Relaxed structures from a DFT study of Li on Zn's site next to Zn on Ga's site in InGaZnO4 (P2/m)

They can include metastable forms and reference structures, such as a clean host or a free molecule. Learned potentials proposed many of the starting structures, and made any amorphous part.

A periodic cell (Ga23In24LiO96Zn24, charge +1, net moment 3 μB), relaxed in HSE06:
168
Lattice="-9.4983 3.2922 -8.6329 -2.0037 -9.8765 8.6329 -7.7547 6.5843 8.6329" pbc="T T T"
O -11.476 4.936 -5.461
O -8.57 3.246 -5.356
In -10.497 3.3 -4.386
In -10.502 -0.004 -4.332
In -7.636 1.646 -4.246
O -6.666 -0.025 -3.294
O -12.364 3.294 -3.279
O -9.54 -1.646 -3.206
O -9.569 1.651 -3.174
Ga -9.542 -1.686 -1.263
Zn -12.449 -0.005 -1.326
Zn -6.674 -0.033 -1.301
Ga -9.508 1.524 -1.258
Zn -12.553 3.315 -1.318
Zn -6.679 3.298 -1.297
Zn -9.477 4.961 -1.306
Li -12.502 6.517 -1.336
Ga -15.405 8.223 -1.305
Ga -3.8 1.645 -1.209
O -4.708 -0.006 -1.057
O -10.511 3.168 -1.089
O -10.462 -3.311 -1.05
O -10.463 -0.058 -1.037
O -7.711 -1.666 -0.917
O -13.475 1.634 -0.927
O -7.69 1.623 -0.932
O -13.494 4.95 -0.893
O -15.16 8.224 0.83
O -9.537 -4.948 0.924
O -9.539 -1.65 0.942
O -3.796 -1.64 0.935
O -3.798 1.638 0.914
O -9.569 1.69 0.868
O -9.603 4.953 0.904
O -12.541 -3.294 1.041
O -12.538 0.007 1.038
O -6.792 -0.009 1.048
O -12.52 3.301 1.019
O -15.311 4.953 0.962
O -12.538 6.649 1.003
O -6.79 -3.314 1.052
O -1.029 -0.008 1.06
O -6.794 3.27 1.076
Ga -7.701 -4.956 1.24
Ga -7.699 -1.663 1.248
Ga -13.45 -1.644 1.233
Ga -1.953 -1.644 1.247
Ga -7.701 1.64 1.242
Ga -13.451 1.652 1.235
Ga -13.452 4.971 1.177
Zn -10.538 -6.605 1.288
Zn -10.561 -3.298 1.312
Zn -4.812 -3.292 1.334
Zn -10.565 -0.007 1.312
Zn -16.303 6.606 1.308
Zn -4.811 0.003 1.362
Zn -10.575 3.317 1.386
O -7.686 -4.975 3.183
O -13.445 -1.635 3.178
O -7.688 -1.649 3.192
O -1.958 -1.645 3.197
O -7.728 1.626 3.181
O -13.45 1.655 3.18
O -7.73 4.934 3.155
O -13.429 4.964 3.162
O -10.606 -3.286 3.298
O -4.85 -3.285 3.321
O -10.596 0.01 3.298
O -4.834 0.016 3.347
O -16.367 3.287 3.306
O -10.6 3.291 3.326
O -4.847 3.288 3.317
O -16.347 6.622 3.302
O -10.622 6.589 3.344
O -13.443 8.233 3.301
In -9.634 -4.946 4.284
In -3.878 -4.935 4.31
In -12.518 -3.295 4.289
In -6.752 -3.293 4.311
In -15.365 -1.659 4.317
In -9.62 -1.65 4.294
In -3.876 -1.642 4.34
In -12.503 0.007 4.288
In -6.75 0 4.326
In -15.385 1.645 4.306
In -9.63 1.639 4.339
In -12.513 3.299 4.302
In -6.765 3.288 4.262
In -15.375 4.94 4.268
In -9.62 4.938 4.327
In -6.743 -6.567 4.403
In -3.866 1.67 4.373
In -12.5 6.562 4.398
O -8.671 -6.57 5.346
O -2.908 -6.574 5.326
O -14.379 -3.273 5.349
O -8.655 -3.302 5.302
O -2.894 -3.291 5.324
O -14.396 0.003 5.319
O -8.655 -0.009 5.324
O -14.407 3.297 5.303
O -8.644 3.29 5.314
O -11.569 -4.956 5.356
O -11.549 -1.636 5.436
O -17.317 1.629 5.431
O -11.561 1.652 5.434
O -5.82 1.66 5.444
O -5.794 -8.231 5.472
O -5.796 -4.922 5.457
O -5.807 -1.642 5.45
O -11.546 4.917 5.456
Zn -2.948 -6.582 7.315
Zn -8.681 -3.289 7.288
Zn -14.412 0.046 7.295
Zn -8.682 0.016 7.313
Zn -14.447 3.29 7.291
Zn -8.717 3.293 7.298
Zn -8.715 6.589 7.294
Ga -5.807 -4.931 7.412
O -15.503 -1.661 7.416
Ga -5.818 -1.643 7.397
Ga -11.512 -1.539 7.355
Ga -17.31 1.634 7.371
Ga -11.551 1.684 7.377
Ga -5.811 1.656 7.387
Ga -11.557 4.94 7.408
O -12.519 -3.161 7.494
O -6.706 -6.583 7.585
O -6.716 -3.285 7.601
O -18.242 -0.003 7.608
O -6.717 0.009 7.599
O -12.459 0.052 7.598
O -12.475 3.302 7.599
O -6.751 3.291 7.61
O -3.955 -8.233 7.716
O -3.962 -4.938 7.714
O -9.695 -1.634 7.703
O -15.468 1.644 7.695
O -9.72 1.655 7.7
O -9.714 4.941 7.708
O -9.601 -4.926 7.794
O -11.577 -1.691 9.505
O -5.798 -4.939 9.561
O -5.795 -1.636 9.567
O -14.566 -0.061 9.602
O -11.548 1.644 9.58
O -8.796 -3.265 9.733
O -8.811 0.007 9.674
O -8.792 3.3 9.69
Ga -9.716 -4.93 9.811
Ga -3.953 -8.234 9.866
Ga -9.714 -1.643 9.869
Zn -6.823 0.006 9.95
Ga -9.706 1.654 9.886
Zn -6.815 -6.587 9.963
Zn -12.597 -3.301 10.029
Zn -6.817 -3.287 9.952
Zn -12.565 -0.007 9.956
Ga -15.417 -1.656 10.091
O -9.742 -1.625 11.815
O -9.706 1.649 11.829
O -6.844 -3.303 11.945
O -12.63 -0.007 11.941
In -8.768 -3.291 12.883
In -11.638 -1.637 12.97
In -8.762 -0.001 12.952
O -10.646 -3.291 13.945
O -7.842 -4.938 14.046

A periodic cell (Ga23In24LiO96Zn24), relaxed in HSE06:
168
Lattice="-9.4983 3.2922 -8.6329 -2.0037 -9.8765 8.6329 -7.7547 6.5843 8.6329" pbc="T T T"
O -11.417 4.905 -5.438
O -8.613 3.296 -5.295
In -10.477 -0.026 -4.251
In -7.62 1.642 -4.318
In -10.478 3.312 -4.201
O -6.635 -0.012 -3.336
O -12.422 3.303 -3.303
O -9.543 -1.67 -3.176
O -9.532 1.639 -3.157
Zn -6.768 0.034 -1.356
Zn -12.452 -0.003 -1.326
Zn -12.453 3.292 -1.312
Zn -6.694 3.3 -1.312
Zn -12.436 6.582 -1.341
Ga -9.567 -1.65 -1.227
Ga -9.565 1.646 -1.21
Ga -3.846 1.652 -1.245
Ga -9.544 4.947 -1.211
Ga -15.299 8.195 -1.234
O -10.477 -0.004 -1.066
O -10.471 3.301 -1.055
O -10.478 -3.299 -1.032
O -7.724 -1.642 -0.922
O -4.858 0.114 -0.922
O -13.472 1.642 -0.94
O -7.728 1.673 -0.908
O -13.454 4.942 -0.916
O -9.543 -4.923 0.947
O -9.569 -1.635 0.93
O -9.56 1.635 0.92
O -15.292 4.906 0.927
O -9.535 4.929 0.93
O -15.281 8.234 0.946
O -3.596 -1.613 0.996
O -12.541 -0.005 1.041
O -0.973 -0.001 0.959
O -3.775 1.693 0.976
O -12.542 3.275 1.038
O -12.541 -3.287 1.057
O -6.836 -3.28 1.093
O -6.842 0.007 1.102
O -6.797 3.298 1.058
O -12.531 6.583 1.067
Zn -4.841 -3.339 1.229
Zn -4.852 0.073 1.234
Ga -13.46 1.633 1.232
Ga -13.452 4.931 1.206
Ga -7.703 -4.937 1.258
Zn -10.568 -3.284 1.342
Ga -13.46 -1.643 1.253
Ga -7.731 -1.638 1.261
Ga -7.721 1.661 1.275
Zn -10.564 3.285 1.318
Zn -16.27 6.557 1.293
Zn -10.496 -6.573 1.364
Zn -10.576 0.004 1.37
Ga -1.708 -1.653 1.465
O -13.482 4.93 3.141
O -7.701 -4.95 3.202
O -4.836 -3.249 3.246
O -13.452 -1.645 3.2
O -7.725 -1.642 3.206
O -4.836 -0.028 3.249
O -13.467 1.621 3.178
O -7.715 1.667 3.216
O -7.706 4.952 3.217
O -13.45 8.249 3.178
O -10.601 -3.289 3.328
O -1.885 -1.623 3.298
O -10.606 0.011 3.347
O -16.361 3.277 3.316
O -10.591 3.258 3.287
O -4.882 3.297 3.335
O -16.358 6.589 3.314
O -10.558 6.597 3.3
In -3.867 -4.929 4.245
In -12.518 3.272 4.224
In -12.51 6.59 4.211
In -6.748 -6.583 4.336
In -9.618 -4.933 4.332
In -12.501 -3.287 4.318
In -6.745 -3.286 4.282
In -15.385 -1.649 4.32
In -9.63 -1.639 4.349
In -3.889 -1.642 4.34
In -12.505 0.001 4.343
In -6.753 0.003 4.284
In -15.389 1.638 4.323
In -3.883 1.638 4.275
In -15.38 4.932 4.294
In -9.63 4.911 4.309
In -9.629 1.666 4.386
In -6.781 3.292 4.392
O -8.651 -6.591 5.328
O -2.908 -6.578 5.317
O -14.402 -3.309 5.307
O -8.638 -3.294 5.322
O -2.917 -3.299 5.313
O -14.409 -0.003 5.331
O -8.642 0.003 5.335
O -14.399 3.293 5.3
O -11.597 4.936 5.259
O -5.819 -8.258 5.448
O -5.784 -4.918 5.416
O -5.806 -1.644 5.425
O -5.788 1.617 5.427
O -8.68 3.32 5.382
O -11.541 -4.916 5.471
O -11.56 -1.649 5.457
O -17.324 1.646 5.451
O -11.578 1.671 5.454
Zn -11.971 4.938 7.101
Zn -2.955 -6.554 7.3
Zn -8.691 -3.287 7.309
Zn -14.435 0 7.322
Zn -8.708 0.018 7.322
Li -8.591 3.078 7.293
Zn -14.509 3.27 7.282
Ga -5.806 -4.924 7.366
Ga -11.548 -1.642 7.407
Ga -5.817 -1.643 7.377
Ga -17.309 1.65 7.39
Ga -5.805 1.645 7.38
Ga -11.559 1.654 7.4
Zn -8.626 6.736 7.378
O -6.717 -6.558 7.578
O -12.468 -3.288 7.608
O -6.714 -3.29 7.581
O -18.191 -0.008 7.599
O -12.463 -0.006 7.602
O -6.717 -0.003 7.585
O -6.681 3.275 7.59
O -3.998 -8.198 7.721
O -9.705 -4.929 7.713
O -3.974 -4.932 7.715
O -15.453 -1.653 7.715
O -9.706 -1.649 7.705
O -15.484 1.631 7.711
O -12.602 3.187 7.716
O -9.736 1.63 7.756
O -10.515 4.961 8.382
O -5.8 -4.927 9.581
O -5.799 -1.657 9.559
O -11.534 -1.648 9.566
O -11.535 1.624 9.641
O -8.793 -3.291 9.694
O -14.54 0.009 9.674
O -8.787 -0.018 9.715
O -8.73 3.303 9.684
Ga -9.683 1.658 9.821
Ga -3.947 -8.22 9.895
Ga -9.699 -4.933 9.902
Zn -12.552 -3.291 9.948
Ga -9.701 -1.65 9.9
Ga -15.439 -1.643 9.858
Zn -6.825 -6.556 9.983
Zn -6.818 -3.29 9.975
Zn -12.559 -0.012 9.965
Zn -6.816 -0.016 9.957
O -9.678 1.663 11.819
O -9.723 -1.677 11.862
O -6.871 -3.294 11.963
O -12.614 -0.018 11.957
In -8.765 -0.002 12.932
In -8.771 -3.303 12.991
In -11.64 -1.657 12.988
O -7.801 -4.932 14.09
O -10.697 -3.338 14.067

A periodic cell (Ga23In24LiO96Zn24, charge -1, net moment 1 μB), relaxed in HSE06:
168
Lattice="-9.4983 3.2922 -8.6329 -2.0037 -9.8765 8.6329 -7.7547 6.5843 8.6329" pbc="T T T"
O -11.423 4.916 -5.425
O -8.624 3.297 -5.307
In -10.485 -0.022 -4.262
In -7.625 1.639 -4.339
In -10.488 3.309 -4.213
O -6.654 -0.004 -3.333
O -12.419 3.31 -3.28
O -9.538 -1.664 -3.182
O -9.529 1.638 -3.16
Zn -12.444 -0.012 -1.316
Zn -6.688 0.003 -1.343
Zn -12.452 3.296 -1.294
Zn -6.686 3.285 -1.317
Zn -12.45 6.59 -1.323
Ga -9.546 -1.655 -1.235
Ga -9.544 1.638 -1.216
Ga -3.814 1.651 -1.247
Ga -9.545 4.943 -1.215
Ga -15.321 8.21 -1.242
O -10.463 -0.011 -1.052
O -10.46 3.291 -1.052
O -10.47 -3.297 -1.038
O -4.772 0.092 -0.964
O -7.706 -1.647 -0.922
O -13.466 1.635 -0.936
O -7.704 1.644 -0.912
O -13.469 4.945 -0.915
O -9.55 -1.647 0.931
O -9.542 1.636 0.917
O -15.307 4.935 0.945
O -9.537 4.933 0.916
O -9.553 -4.94 0.952
O -3.691 -1.64 0.963
O -1.068 -0.05 1.011
O -12.539 -0.006 1.044
O -3.776 1.678 0.983
O -12.545 3.287 1.024
O -6.787 3.292 1.042
O -12.542 6.59 1.04
O -15.295 8.244 0.954
O -12.538 -3.302 1.064
O -6.81 -3.29 1.087
O -6.799 -0.01 1.086
Ga -7.706 -4.936 1.248
Ga -13.453 -1.655 1.249
Ga -13.453 1.64 1.244
Ga -13.464 4.942 1.224
Zn -10.57 -6.587 1.332
Zn -10.562 -3.293 1.335
Zn -4.795 -3.28 1.253
Ga -7.705 -1.647 1.252
Zn -10.561 -0.003 1.346
Zn -4.789 -0.007 1.258
Ga -7.693 1.64 1.251
Zn -10.561 3.285 1.32
Zn -16.344 6.591 1.257
Ga -1.938 -1.651 1.475
O -7.705 -4.951 3.199
O -13.451 -1.645 3.198
O -7.716 -1.647 3.203
O -13.454 1.641 3.185
O -7.702 1.65 3.191
O -13.468 4.935 3.159
O -7.7 4.949 3.185
O -13.446 8.233 3.189
O -10.601 -3.289 3.325
O -4.848 -3.267 3.293
O -1.929 -1.628 3.329
O -10.599 0.003 3.326
O -4.841 -0.01 3.294
O -16.355 3.283 3.307
O -10.605 3.268 3.285
O -4.871 3.303 3.332
O -16.373 6.589 3.294
O -10.586 6.593 3.292
In -6.75 -6.588 4.33
In -9.622 -4.939 4.32
In -3.867 -4.931 4.253
In -12.503 -3.289 4.319
In -6.748 -3.293 4.294
In -15.385 -1.644 4.326
In -9.625 -1.641 4.338
In -12.501 0.004 4.326
In -6.752 0.006 4.292
In -15.381 1.648 4.319
In -3.883 1.644 4.296
In -12.503 3.296 4.297
In -15.377 4.94 4.282
In -9.637 4.922 4.321
In -12.499 6.577 4.292
In -3.899 -1.642 4.36
In -9.622 1.663 4.351
In -6.776 3.297 4.359
O -8.657 -6.594 5.323
O -2.903 -6.576 5.305
O -14.403 -3.297 5.319
O -8.643 -3.298 5.323
O -2.914 -3.308 5.332
O -14.404 0.002 5.326
O -8.644 0.002 5.327
O -14.409 3.296 5.304
O -8.662 3.301 5.321
O -11.578 4.939 5.338
O -5.801 -8.235 5.439
O -5.792 -4.93 5.429
O -11.556 -1.648 5.449
O -5.817 -1.643 5.444
O -17.315 1.649 5.438
O -11.563 1.645 5.439
O -5.799 1.636 5.435
O -11.541 -4.92 5.469
Zn -2.948 -6.587 7.29
Zn -8.689 -3.288 7.311
Zn -14.446 0.006 7.321
Zn -8.705 0.039 7.316
Li -8.653 3.209 7.272
Zn -14.448 3.284 7.294
Zn -8.671 6.612 7.304
Ga -5.799 -4.932 7.373
Ga -11.552 -1.643 7.4
Ga -5.812 -1.638 7.39
Ga -17.312 1.645 7.38
Ga -11.552 1.645 7.387
Ga -5.819 1.664 7.382
Zn -11.63 4.925 7.354
O -9.621 4.891 7.438
O -6.707 -6.567 7.583
O -12.47 -3.29 7.597
O -6.709 -3.292 7.591
O -18.211 0.004 7.602
O -12.469 -0.009 7.597
O -6.714 0.005 7.592
O -6.695 3.289 7.607
O -3.967 -8.229 7.714
O -3.963 -4.95 7.719
O -9.702 -4.937 7.707
O -15.473 -1.641 7.704
O -9.706 -1.642 7.699
O -15.482 1.648 7.709
O -9.735 1.639 7.749
O -12.537 3.194 7.672
O -5.795 -4.933 9.577
O -11.538 -1.649 9.557
O -5.794 -1.648 9.561
O -11.549 1.628 9.65
O -8.79 -3.287 9.674
O -14.549 0.004 9.673
O -8.785 0.003 9.692
O -8.826 3.358 9.687
Ga -9.701 1.674 9.808
Ga -3.95 -8.24 9.889
Ga -9.696 -4.937 9.883
Zn -12.564 -3.291 9.949
Ga -15.458 -1.642 9.872
Ga -9.697 -1.636 9.871
Zn -6.816 0 9.949
Zn -6.816 -6.574 9.977
Zn -6.812 -3.29 9.958
Zn -12.566 -0.004 9.953
O -9.704 -1.646 11.818
O -9.677 1.666 11.815
O -6.855 -3.288 11.947
O -12.618 -0.009 11.945
In -8.761 -3.291 12.942
In -11.634 -1.647 12.942
In -8.76 0.005 12.925
O -10.657 -3.282 13.95
O -7.809 -4.923 14.077

A periodic cell (Ga23In24LiO96Zn24, charge +1, net moment 3 μB), relaxed in DD-r2SCAN (24.7% exact exchange):
168
Lattice="-9.4467 3.2725 -8.5453 -1.9887 -9.8174 8.5453 -7.7065 6.545 8.5453" pbc="T T T"
O -11.411 4.909 -5.413
O -8.521 3.225 -5.308
In -10.443 -0.002 -4.288
In -10.439 3.282 -4.349
In -7.594 1.637 -4.199
O -6.63 -0.027 -3.256
O -12.294 3.275 -3.252
O -9.486 -1.635 -3.172
O -9.518 1.645 -3.139
Zn -12.375 -0.003 -1.308
Zn -6.634 -0.034 -1.279
Zn -12.491 3.299 -1.307
Zn -6.639 3.279 -1.278
Zn -9.418 4.939 -1.291
Li -12.431 6.476 -1.325
Ga -15.317 8.173 -1.285
Ga -9.49 -1.676 -1.245
Ga -9.45 1.509 -1.239
Ga -3.78 1.638 -1.191
O -10.453 3.153 -1.11
O -10.401 -3.291 -1.037
O -10.403 -0.059 -1.027
O -4.682 -0.003 -1.041
O -7.669 -1.655 -0.908
O -13.398 1.625 -0.922
O -7.644 1.613 -0.929
O -13.42 4.925 -0.89
O -9.514 1.689 0.847
O -15.066 8.175 0.814
O -9.48 -4.919 0.915
O -9.483 -1.638 0.931
O -3.772 -1.629 0.925
O -3.775 1.632 0.903
O -9.551 4.92 0.882
O -12.468 -3.271 1.024
O -6.752 -3.294 1.036
O -12.463 0.011 1.023
O -6.756 -0.007 1.033
O -1.021 -0.006 1.043
O -12.439 3.284 0.998
O -15.216 4.925 0.957
O -12.461 6.611 0.987
O -6.758 3.251 1.062
Ga -7.654 -4.928 1.219
Ga -7.653 -1.653 1.227
Ga -13.369 -1.63 1.212
Ga -1.938 -1.633 1.227
Ga -13.367 1.646 1.215
Ga -7.66 1.632 1.225
Ga -13.367 4.943 1.161
Zn -10.476 -6.568 1.266
Zn -10.501 -3.277 1.288
Zn -4.787 -3.272 1.31
Zn -10.503 -0.001 1.291
Zn -4.786 0.006 1.337
Zn -16.206 6.569 1.287
Zn -10.511 3.299 1.387
O -7.638 -4.947 3.145
O -13.364 -1.622 3.14
O -7.688 1.617 3.146
O -13.368 1.651 3.143
O -13.345 4.935 3.127
O -7.691 4.905 3.12
O -7.643 -1.638 3.155
O -1.944 -1.636 3.157
O -10.543 -3.264 3.257
O -4.821 -3.264 3.281
O -10.532 0.015 3.262
O -4.808 0.018 3.305
O -16.272 3.267 3.268
O -10.537 3.273 3.306
O -4.82 3.269 3.276
O -10.559 6.548 3.315
O -16.25 6.586 3.264
O -13.364 8.183 3.268
In -9.578 -4.915 4.237
In -12.444 -3.274 4.241
In -9.564 -1.638 4.248
In -12.428 0.009 4.242
In -6.725 3.269 4.216
In -15.285 4.911 4.219
In -3.854 -4.904 4.263
In -6.711 -3.273 4.264
In -15.274 -1.648 4.267
In -3.852 -1.63 4.292
In -6.71 0.001 4.278
In -15.294 1.636 4.259
In -9.573 1.629 4.306
In -3.842 1.661 4.326
In -12.44 3.28 4.266
In -9.563 4.91 4.298
In -6.703 -6.527 4.359
In -12.426 6.524 4.358
O -8.603 -3.282 5.248
O -8.619 -6.528 5.294
O -2.89 -6.532 5.275
O -11.501 -4.925 5.3
O -14.295 -3.251 5.292
O -2.876 -3.269 5.27
O -14.311 0.005 5.266
O -8.602 -0.012 5.275
O -14.325 3.279 5.253
O -8.588 3.271 5.27
O -5.759 -8.18 5.421
O -5.76 -4.89 5.403
O -11.481 -1.625 5.382
O -5.772 -1.631 5.396
O -17.216 1.62 5.377
O -11.495 1.641 5.387
O -5.787 1.651 5.389
O -11.48 4.889 5.411
Zn -2.926 -6.539 7.249
Zn -8.625 -3.267 7.217
Zn -8.625 0.016 7.249
Zn -14.32 0.051 7.226
Zn -14.36 3.271 7.225
Zn -8.661 3.273 7.239
Zn -8.658 6.551 7.233
Ga -5.772 -4.899 7.341
O -15.405 -1.651 7.333
Ga -5.783 -1.632 7.325
Ga -11.441 -1.526 7.285
Ga -17.209 1.624 7.301
Ga -5.778 1.649 7.315
Ga -11.484 1.675 7.314
Ga -11.49 4.912 7.345
O -12.452 -3.14 7.409
O -6.664 -6.541 7.51
O -6.674 -3.263 7.527
O -18.132 -0.003 7.533
O -6.673 0.011 7.527
O -12.382 0.052 7.527
O -12.402 3.283 7.529
O -6.708 3.272 7.538
O -3.931 -8.181 7.635
O -3.938 -4.905 7.633
O -9.636 -1.625 7.623
O -15.378 1.635 7.615
O -9.662 1.644 7.622
O -9.656 4.913 7.63
O -9.54 -4.894 7.71
O -11.507 -1.687 9.403
O -5.759 -4.908 9.464
O -5.753 -1.625 9.47
O -14.479 -0.064 9.495
O -11.476 1.634 9.484
O -8.744 -3.246 9.634
O -8.756 0.005 9.571
O -8.736 3.28 9.585
Ga -9.658 -4.9 9.708
Ga -3.925 -8.182 9.758
Zn -6.776 -3.265 9.84
Ga -9.655 -1.633 9.763
Zn -12.49 -0.01 9.845
Zn -6.78 0.007 9.839
Ga -9.643 1.644 9.779
Zn -6.775 -6.545 9.851
Zn -12.52 -3.285 9.929
Ga -15.321 -1.648 9.985
O -9.684 -1.613 11.693
O -9.643 1.639 11.705
O -6.8 -3.282 11.818
O -12.554 -0.008 11.815
In -8.712 -3.271 12.75
In -11.566 -1.626 12.843
In -8.706 0 12.82
O -10.576 -3.269 13.811
O -7.791 -4.908 13.905

A periodic cell (Ga23In24LiO96Zn24), relaxed in DD-r2SCAN (24.7% exact exchange):
168
Lattice="-9.4467 3.2725 -8.5453 -1.9887 -9.8174 8.5453 -7.7065 6.545 8.5453" pbc="T T T"
O -11.35 4.874 -5.387
O -8.566 3.277 -5.247
In -7.576 1.632 -4.279
In -10.416 -0.028 -4.203
In -10.417 3.294 -4.156
O -6.596 -0.013 -3.306
O -12.351 3.286 -3.267
O -9.485 -1.665 -3.144
O -9.474 1.629 -3.123
Zn -12.378 -0.008 -1.305
Zn -6.728 0.033 -1.341
Zn -12.38 3.272 -1.292
Zn -6.651 3.28 -1.294
Zn -12.364 6.544 -1.325
Ga -9.513 -1.643 -1.211
Ga -9.509 1.635 -1.194
Ga -3.822 1.641 -1.231
Ga -9.489 4.92 -1.197
Ga -15.216 8.149 -1.218
O -10.414 -0.006 -1.058
O -10.418 -3.282 -1.02
O -10.408 3.282 -1.046
O -7.679 -1.633 -0.916
O -4.829 0.113 -0.914
O -13.395 1.63 -0.939
O -7.682 1.662 -0.903
O -13.38 4.914 -0.913
O -9.484 -4.894 0.934
O -9.51 -1.626 0.916
O -3.516 -1.591 0.925
O -9.5 1.624 0.905
O -15.203 4.874 0.913
O -9.476 4.9 0.917
O -15.192 8.184 0.935
O -12.467 -3.27 1.04
O -12.466 -0.006 1.019
O -0.966 -0.001 0.955
O -3.75 1.683 0.966
O -12.469 3.254 1.018
O -6.755 3.278 1.036
O -12.459 6.543 1.049
O -6.79 -3.26 1.072
O -6.797 0.006 1.085
Ga -7.653 -4.907 1.232
Zn -4.802 -3.309 1.203
Ga -13.379 -1.636 1.229
Ga -7.681 -1.629 1.235
Zn -4.815 0.066 1.208
Ga -13.38 1.621 1.208
Ga -13.373 4.901 1.181
Zn -10.435 -6.533 1.339
Zn -10.507 -3.265 1.316
Zn -10.514 0.004 1.345
Ga -7.671 1.65 1.251
Zn -10.502 3.265 1.289
Zn -16.176 6.516 1.267
Ga -1.685 -1.643 1.452
O -13.389 1.608 3.137
O -13.406 4.899 3.098
O -13.371 8.203 3.137
O -7.652 -4.92 3.16
O -4.798 -3.221 3.197
O -13.372 -1.635 3.16
O -7.677 -1.634 3.164
O -4.798 -0.036 3.201
O -7.667 1.659 3.176
O -10.526 3.234 3.242
O -7.657 4.92 3.177
O -10.536 -3.269 3.287
O -1.874 -1.615 3.269
O -10.542 0.011 3.307
O -16.264 3.255 3.275
O -4.854 3.276 3.294
O -16.264 6.55 3.272
O -10.494 6.56 3.254
In -3.841 -4.901 4.192
In -6.701 -3.266 4.229
In -6.71 0.002 4.229
In -3.857 1.628 4.223
In -12.444 3.251 4.17
In -15.288 4.901 4.244
In -12.435 6.551 4.156
In -6.705 -6.544 4.289
In -9.558 -4.903 4.284
In -12.426 -3.267 4.27
In -15.294 -1.64 4.271
In -9.571 -1.629 4.302
In -3.861 -1.633 4.303
In -12.43 0.001 4.295
In -15.299 1.626 4.277
In -9.569 1.656 4.342
In -6.741 3.272 4.349
In -9.574 4.882 4.255
O -14.311 3.272 5.246
O -11.531 4.907 5.191
O -8.598 -6.552 5.274
O -2.888 -6.538 5.262
O -14.316 -3.289 5.252
O -8.582 -3.274 5.266
O -2.899 -3.285 5.262
O -14.323 -0.004 5.277
O -8.585 0.002 5.278
O -8.63 3.303 5.329
O -5.784 -8.21 5.39
O -11.47 -4.883 5.415
O -5.745 -4.885 5.356
O -11.491 -1.639 5.401
O -5.771 -1.635 5.366
O -17.223 1.634 5.397
O -5.75 1.602 5.368
O -11.511 1.662 5.397
Zn -11.912 4.91 7.02
Zn -2.933 -6.524 7.23
Zn -8.634 -3.267 7.239
Zn -8.65 0.018 7.25
Li -8.558 3.086 7.24
Zn -14.422 3.249 7.212
Ga -5.768 -4.896 7.292
Ga -11.478 -1.63 7.334
Ga -5.782 -1.635 7.303
Zn -14.347 0.001 7.252
Ga -17.215 1.634 7.32
Ga -11.488 1.647 7.325
Ga -5.774 1.633 7.304
Zn -8.605 6.65 7.319
O -6.671 -6.52 7.498
O -12.393 -3.267 7.531
O -6.67 -3.272 7.502
O -18.096 -0.012 7.524
O -12.386 -0.002 7.524
O -6.675 -0.006 7.507
O -6.64 3.256 7.511
O -3.971 -8.157 7.639
O -9.646 -4.9 7.629
O -3.948 -4.908 7.633
O -15.364 -1.642 7.632
O -9.646 -1.638 7.62
O -15.396 1.62 7.628
O -12.521 3.173 7.639
O -9.677 1.618 7.671
O -10.396 4.95 8.215
O -5.761 -4.898 9.48
O -11.46 -1.637 9.463
O -5.76 -1.649 9.456
O -11.46 1.617 9.544
O -8.738 -3.271 9.586
O -14.45 0.01 9.567
O -8.732 -0.017 9.611
O -8.677 3.284 9.578
Ga -15.344 -1.632 9.747
Ga -9.619 1.648 9.716
Ga -3.917 -8.172 9.786
Ga -9.635 -4.903 9.792
Zn -12.477 -3.27 9.831
Ga -9.638 -1.64 9.791
Zn -6.773 -0.018 9.844
Zn -6.783 -6.517 9.868
Zn -6.776 -3.271 9.863
Zn -12.482 -0.01 9.851
O -9.662 -1.669 11.735
O -9.612 1.655 11.693
O -6.829 -3.275 11.835
O -12.535 -0.019 11.827
In -8.708 -0.005 12.797
In -8.717 -3.285 12.86
In -11.567 -1.649 12.856
O -7.75 -4.903 13.947
O -10.634 -3.323 13.926
